Relaxed structures: R-3c TeO3(0001) on R-3 ZnGeO3(0001)

2 cells of TeO3(0001) on 2 of ZnGeO3(0001), with [2-1-10] along [1-210]; the film is strained by +1.7% and +1.7% in the plane and −2.1% along its normal. The learned potential PET-MAD placed the film on the substrate, for up to three pairs of terminations. DFT then relaxed up to 6 Å on each side of the interface, with the rest of the substrate held and the rest of the film rigid, and the same atoms of each slab alone.

The interface (16 Ge, 102 O, 18 Te and 16 Zn atoms), relaxed in r2SCAN+rVV10:
152
Lattice="4.9655 0 0 0 8.6005 0 0 0 50.4" pbc="T T F"
Zn 2.484 4.299 6.817
Zn 0.002 8.6 6.817
O 1.858 0.025 7.093
O 4.014 1.595 7.093
O 1.577 2.681 7.096
O 4.341 4.325 7.093
O 1.531 5.895 7.093
O 4.059 6.981 7.096
Ge 4.965 2.866 8.053
Ge 2.482 7.166 8.053
Ge 2.483 1.433 8.21
Ge 0 5.733 8.21
O 0.867 1.595 9.203
O 3.433 2.75 9.204
O 0.666 4.253 9.204
O 3.349 5.896 9.203
O 0.95 7.05 9.204
O 3.148 8.553 9.204
Zn 2.483 4.299 10.024
Zn 0.001 8.599 10.024
Zn 0 2.867 10.919
Zn 2.483 7.167 10.919
O 1.509 0.121 11.706
O 4.107 1.246 11.706
O 1.833 2.933 11.706
O 3.991 4.421 11.706
O 1.624 5.546 11.706
O 4.316 7.234 11.706
Ge 2.483 1.433 12.615
Ge 0 5.734 12.615
Ge 0 0 12.912
Ge 2.483 4.3 12.912
O 3.342 0.187 13.82
O 0.974 1.313 13.82
O 3.133 2.8 13.82
O 0.859 4.487 13.82
O 3.457 5.613 13.82
O 0.65 7.101 13.82
Zn 0 2.867 14.597
Zn 2.483 7.167 14.597
Zn 2.483 1.433 15.525
Zn 0 5.734 15.525
O 4.316 1.5 16.302
O 1.509 2.988 16.302
O 4.107 4.113 16.302
O 1.833 5.8 16.302
O 3.991 7.288 16.302
O 1.624 8.413 16.302
Ge 0 0 17.21
Ge 2.483 4.3 17.21
Ge 0 2.867 17.508
Ge 2.483 7.167 17.508
O 0.65 1.367 18.416
O 3.342 3.054 18.416
O 0.974 4.179 18.416
O 3.133 5.667 18.416
O 0.859 7.354 18.416
O 3.457 8.48 18.416
Zn 2.483 1.426 19.172
Zn 4.963 5.742 19.194
Zn 2.475 4.332 20.137
Zn 0 8.546 20.143
O 3.976 1.541 20.833
O 4.333 4.36 20.841
O 4.085 6.947 20.84
O 1.808 0.057 20.941
O 1.669 2.646 20.924
O 1.474 5.828 20.926
Ge 4.96 2.851 21.614
Ge 2.493 7.138 21.851
Ge 2.509 1.364 22.137
Ge 4.926 5.753 22.122
O 3.329 5.894 22.948
O 0.777 1.592 23.043
O 3.505 2.742 22.986
O 0.607 4.096 23.015
O 0.954 7.023 23.021
O 3.223 8.524 22.956
Zn 4.879 8.296 24.23
Te 4.911 2.872 24.438
Zn 2.393 6.686 24.672
O 4.02 1.377 25.284
O 1.684 8.528 25.309
O 1.546 2.666 25.412
O 4.006 4.137 25.442
O 1.363 5.351 25.433
O 4.12 6.912 25.453
Te 2.339 1.211 26.49
Te 4.896 5.584 26.54
O 3.307 8.54 27.537
O 0.777 1.146 27.594
O 3.053 2.645 27.552
O 3.265 5.423 27.571
O 0.722 4.222 27.694
O 0.639 6.993 27.651
Te 2.363 4.103 28.656
Te 4.87 8.421 28.683
O 3.943 3.966 29.739
O 3.945 7.111 29.729
O 4.168 1.242 29.756
O 1.482 2.795 29.76
O 1.709 5.541 29.765
O 1.487 8.305 29.759
Te 4.859 2.68 30.833
Te 2.377 6.98 30.833
O 0.8 1.344 31.887
O 3.25 2.604 31.898
O 0.6 4.095 31.908
O 3.282 5.644 31.887
O 0.767 6.905 31.898
O 3.082 8.395 31.908
Te 2.377 1.248 32.962
Te 4.86 5.548 32.962
O 3.955 1.15 34.036
O 1.671 2.697 34.018
O 3.986 4.192 34.025
O 1.472 5.45 34.036
O 4.153 6.998 34.018
O 1.503 8.492 34.025
Te 2.377 4.113 35.09
Te 4.859 8.413 35.09
O 3.282 2.778 36.145
O 0.8 7.078 36.145
O 0.6 1.228 36.166
O 0.767 4.038 36.155
O 3.082 5.529 36.166
O 3.25 8.338 36.155
Te 4.86 2.682 37.219
Te 2.377 6.982 37.219
O 3.978 1.36 38.319
O 1.49 2.575 38.312
O 4.171 4.12 38.339
O 1.512 5.647 38.349
O 3.977 6.872 38.3
O 1.652 8.403 38.305
Te 2.376 1.227 39.387
Te 4.869 5.57 39.393
O 3.284 8.479 40.41
O 0.822 1.188 40.529
O 3.094 2.677 40.463
O 3.276 5.442 40.511
O 0.596 7.018 40.48
O 0.715 4.196 40.567
Te 2.368 4.096 41.515
Te 4.84 8.469 41.592
O 1.619 5.531 42.64
O 1.572 8.309 42.646
O 4.126 6.858 42.652
O 4.185 0.972 42.861
O 3.542 3.684 43
O 2.151 2.958 43.064
Te 2.478 6.956 43.549

The strained slab of R-3c TeO3(0001) alone (54 O and 18 Te atoms), relaxed in r2SCAN+rVV10:
72
Lattice="4.9655 0 0 0 8.6005 0 0 0 32" pbc="T T F"
Te 0.299 2.366 6.552
O 1.393 0.633 7.011
O 4.558 6.633 6.97
O 1.085 6.063 7.064
O 3.907 1.301 7.315
O 4.319 3.951 7.33
O 1.732 2.978 7.643
Te 4.858 5.431 8.428
Te 2.395 1.331 8.474
O 3.19 5.368 9.387
O 3.248 8.504 9.439
O 0.521 6.943 9.502
O 0.791 1.136 9.562
O 0.762 4.24 9.64
O 3.143 2.621 9.683
Te 2.39 4.103 10.638
Te 4.845 8.387 10.576
O 3.921 7.086 11.65
O 4.175 1.205 11.715
O 1.472 2.801 11.707
O 3.962 4.015 11.718
O 1.702 5.539 11.694
O 1.463 8.251 11.666
Te 4.852 2.67 12.774
Te 2.369 6.97 12.774
O 0.792 1.334 13.829
O 3.242 2.594 13.838
O 0.592 4.085 13.849
O 3.275 5.634 13.829
O 0.759 6.894 13.838
O 3.075 8.385 13.849
Te 2.37 1.238 14.903
Te 4.852 5.538 14.903
O 3.947 1.14 15.977
O 1.663 2.687 15.959
O 3.978 4.182 15.966
O 1.464 5.44 15.977
O 4.146 6.987 15.959
O 1.495 8.482 15.966
Te 2.369 4.103 17.031
Te 4.852 8.403 17.031
O 0.592 1.218 18.107
O 3.275 2.767 18.086
O 0.759 4.027 18.096
O 3.075 5.518 18.107
O 0.792 7.068 18.086
O 3.242 8.328 18.096
Te 4.852 2.671 19.16
Te 2.37 6.971 19.16
O 3.969 6.862 20.241
O 1.645 8.393 20.246
O 3.97 1.35 20.26
O 1.482 2.565 20.253
O 4.163 4.109 20.28
O 1.504 5.637 20.29
Te 2.368 1.216 21.328
Te 4.861 5.56 21.334
O 3.086 2.667 22.404
O 0.589 7.008 22.421
O 3.276 8.469 22.352
O 0.814 1.177 22.471
O 0.707 4.186 22.508
O 3.268 5.432 22.452
Te 2.36 4.086 23.456
Te 4.832 8.459 23.533
O 1.611 5.521 24.581
O 4.119 6.848 24.593
O 1.564 8.299 24.587
O 4.178 0.962 24.802
O 3.534 3.674 24.941
O 2.143 2.948 25.005
Te 2.47 6.946 25.49

The interface (16 Ge, 102 O, 18 Te and 16 Zn atoms), relaxed in r2SCAN+rVV10:
152
Lattice="4.9655 0 0 0 8.6005 0 0 0 53.76" pbc="T T F"
Zn 2.484 4.299 7.404
Zn 0.002 8.6 7.404
O 1.858 0.025 7.681
O 4.014 1.595 7.681
O 1.577 2.681 7.684
O 4.341 4.325 7.681
O 1.531 5.895 7.681
O 4.059 6.981 7.684
Ge 4.965 2.866 8.64
Ge 2.482 7.166 8.64
Ge 2.483 1.433 8.798
Ge 0 5.733 8.798
O 0.867 1.595 9.79
O 3.433 2.75 9.792
O 0.666 4.253 9.792
O 3.349 5.896 9.79
O 0.95 7.05 9.792
O 3.148 8.553 9.792
Zn 2.483 4.299 10.612
Zn 0.001 8.599 10.612
Zn 0 2.867 11.507
Zn 2.483 7.167 11.507
O 1.509 0.121 12.294
O 4.107 1.246 12.294
O 1.833 2.933 12.294
O 3.991 4.421 12.294
O 1.624 5.546 12.294
O 4.316 7.234 12.294
Ge 2.483 1.433 13.202
Ge 0 5.734 13.202
Ge 0 0 13.499
Ge 2.483 4.3 13.499
O 3.342 0.187 14.408
O 0.974 1.313 14.408
O 3.133 2.8 14.408
O 0.859 4.487 14.408
O 3.457 5.613 14.408
O 0.65 7.101 14.408
Zn 0 2.867 15.185
Zn 2.483 7.167 15.185
Zn 2.483 1.433 16.113
Zn 0 5.734 16.113
O 4.316 1.5 16.89
O 1.509 2.988 16.89
O 4.107 4.113 16.89
O 1.833 5.8 16.89
O 3.991 7.288 16.89
O 1.624 8.413 16.89
Ge 0 0 17.798
Ge 2.483 4.3 17.798
Ge 0 2.867 18.095
Ge 2.483 7.167 18.095
O 0.65 1.367 19.004
O 3.342 3.054 19.004
O 0.974 4.179 19.004
O 3.133 5.667 19.004
O 0.859 7.354 19.004
O 3.457 8.48 19.004
Zn 2.483 1.434 19.802
Zn 0.001 5.733 19.801
Zn 2.485 4.307 20.735
Zn 0.001 8.59 20.749
O 1.84 0.048 21.474
O 4.008 1.559 21.471
O 1.619 2.69 21.476
O 4.321 4.346 21.478
O 1.517 5.868 21.478
O 4.081 6.982 21.483
Ge 0.013 2.859 22.487
Ge 2.473 7.172 22.506
Ge 2.49 1.419 22.662
Ge 4.961 5.744 22.663
O 0.895 1.587 23.563
O 3.438 2.722 23.568
O 0.648 4.281 23.577
O 3.346 5.864 23.564
O 0.923 7.053 23.574
O 3.155 8.564 23.586
Zn 2.478 4.278 24.134
Zn 0.01 0.016 24.3
O 2.076 3.413 25.911
O 4.363 6.248 26.185
O 0.138 0.329 26.255
Te 4.633 7.559 27.376
Te 2.102 3.3 27.697
O 3.591 0.258 28.411
O 3.818 3.476 28.436
O 1.391 1.762 28.488
O 1.181 4.711 28.519
O 1.238 7.608 28.513
O 3.88 6.23 28.742
Te 2.119 0.302 29.644
Te 4.571 4.805 29.723
O 0.518 0.527 30.689
O 3.028 1.681 30.673
O 0.297 3.28 30.685
O 2.971 4.788 30.77
O 0.541 6.048 30.813
O 2.81 7.548 30.79
Te 4.595 1.829 31.819
Te 2.118 6.127 31.877
O 3.898 0.373 32.912
O 1.217 1.92 32.93
O 3.731 3.179 32.919
O 1.415 4.673 32.912
O 3.7 6.22 32.93
O 1.248 7.479 32.919
Te 2.122 3.257 33.984
Te 4.604 7.557 33.984
O 0.544 0.292 35.039
O 0.512 3.333 35.049
O 3.027 4.593 35.039
O 2.995 7.633 35.049
O 2.827 1.842 35.06
O 0.344 6.142 35.06
Te 2.122 0.389 36.113
Te 4.605 4.689 36.113
O 3.7 0.487 37.187
O 1.248 1.745 37.176
O 3.898 3.24 37.169
O 1.217 4.787 37.187
O 3.731 6.045 37.176
O 1.415 7.54 37.169
Te 4.604 1.824 38.242
Te 2.122 6.124 38.242
O 0.344 0.408 39.317
O 2.995 1.899 39.306
O 0.544 3.159 39.296
O 2.827 4.708 39.317
O 0.512 6.199 39.306
O 3.027 7.46 39.296
Te 2.134 3.246 40.395
Te 4.606 7.558 40.355
O 1.222 7.631 41.438
O 3.766 0.299 41.497
O 1.443 1.797 41.537
O 3.723 3.377 41.514
O 1.261 4.58 41.507
O 3.875 6.146 41.459
Te 2.148 0.291 42.531
Te 4.616 4.765 42.547
O 0.422 3.292 43.639
O 0.534 6.088 43.635
O 2.796 7.494 43.599
O 0.584 0.413 43.758
O 2.917 1.656 43.786
O 3.15 4.733 43.792
Te 4.621 1.844 44.546
Te 2.074 5.978 44.857
O 1.39 4.625 45.862
O 2.778 7.082 46.108
O 4.656 1.857 46.311

The strained slab of R-3c TeO3(0001) alone (54 O and 18 Te atoms), relaxed in r2SCAN+rVV10:
72
Lattice="4.9655 0 0 0 8.6005 0 0 0 33.6" pbc="T T F"
O 2.13 3.22 6.631
O 4.24 6.501 6.828
O 0.361 0.586 7.145
Te 4.715 7.748 8.011
Te 2.112 3.223 8.387
O 3.579 0.323 9.129
O 3.803 3.427 9.151
O 1.185 4.643 9.167
O 1.377 1.818 9.347
O 1.222 7.601 9.316
O 3.928 6.192 9.355
Te 2.138 0.301 10.361
Te 4.574 4.809 10.372
O 0.542 0.515 11.424
O 3.038 1.678 11.412
O 0.297 3.3 11.391
O 2.987 4.786 11.454
O 0.559 6.02 11.498
O 2.845 7.542 11.487
Te 4.614 1.836 12.505
Te 2.136 6.119 12.554
O 3.916 0.372 13.598
O 1.235 1.919 13.616
O 3.748 3.178 13.605
O 1.433 4.672 13.598
O 3.717 6.22 13.616
O 1.266 7.478 13.605
Te 2.139 3.256 14.671
Te 4.622 7.557 14.671
O 0.562 0.292 15.725
O 2.845 1.841 15.746
O 0.53 3.332 15.735
O 3.045 4.592 15.725
O 0.362 6.141 15.746
O 3.013 7.632 15.735
Te 2.14 0.388 16.799
Te 4.623 4.688 16.799
O 3.717 0.486 17.874
O 1.266 1.744 17.863
O 3.916 3.239 17.856
O 1.235 4.786 17.874
O 3.748 6.045 17.863
O 1.433 7.539 17.856
Te 4.622 1.823 18.928
Te 2.139 6.123 18.928
O 0.362 0.408 20.003
O 3.013 1.899 19.993
O 0.562 3.159 19.983
O 2.845 4.708 20.003
O 0.53 6.199 19.993
O 3.045 7.459 19.983
Te 4.624 7.557 21.042
Te 2.152 3.245 21.081
O 3.893 6.146 22.145
O 1.24 7.63 22.124
O 3.784 0.298 22.183
O 1.461 1.796 22.224
O 3.741 3.376 22.2
O 1.279 4.58 22.193
Te 2.166 0.291 23.218
Te 4.634 4.764 23.234
O 0.44 3.291 24.325
O 0.552 6.088 24.321
O 2.814 7.493 24.286
O 0.602 0.412 24.445
O 2.934 1.656 24.473
O 3.168 4.732 24.479
Te 4.639 1.843 25.232
Te 2.091 5.977 25.543
O 1.407 4.624 26.548
O 2.796 7.081 26.795
O 4.674 1.856 26.997
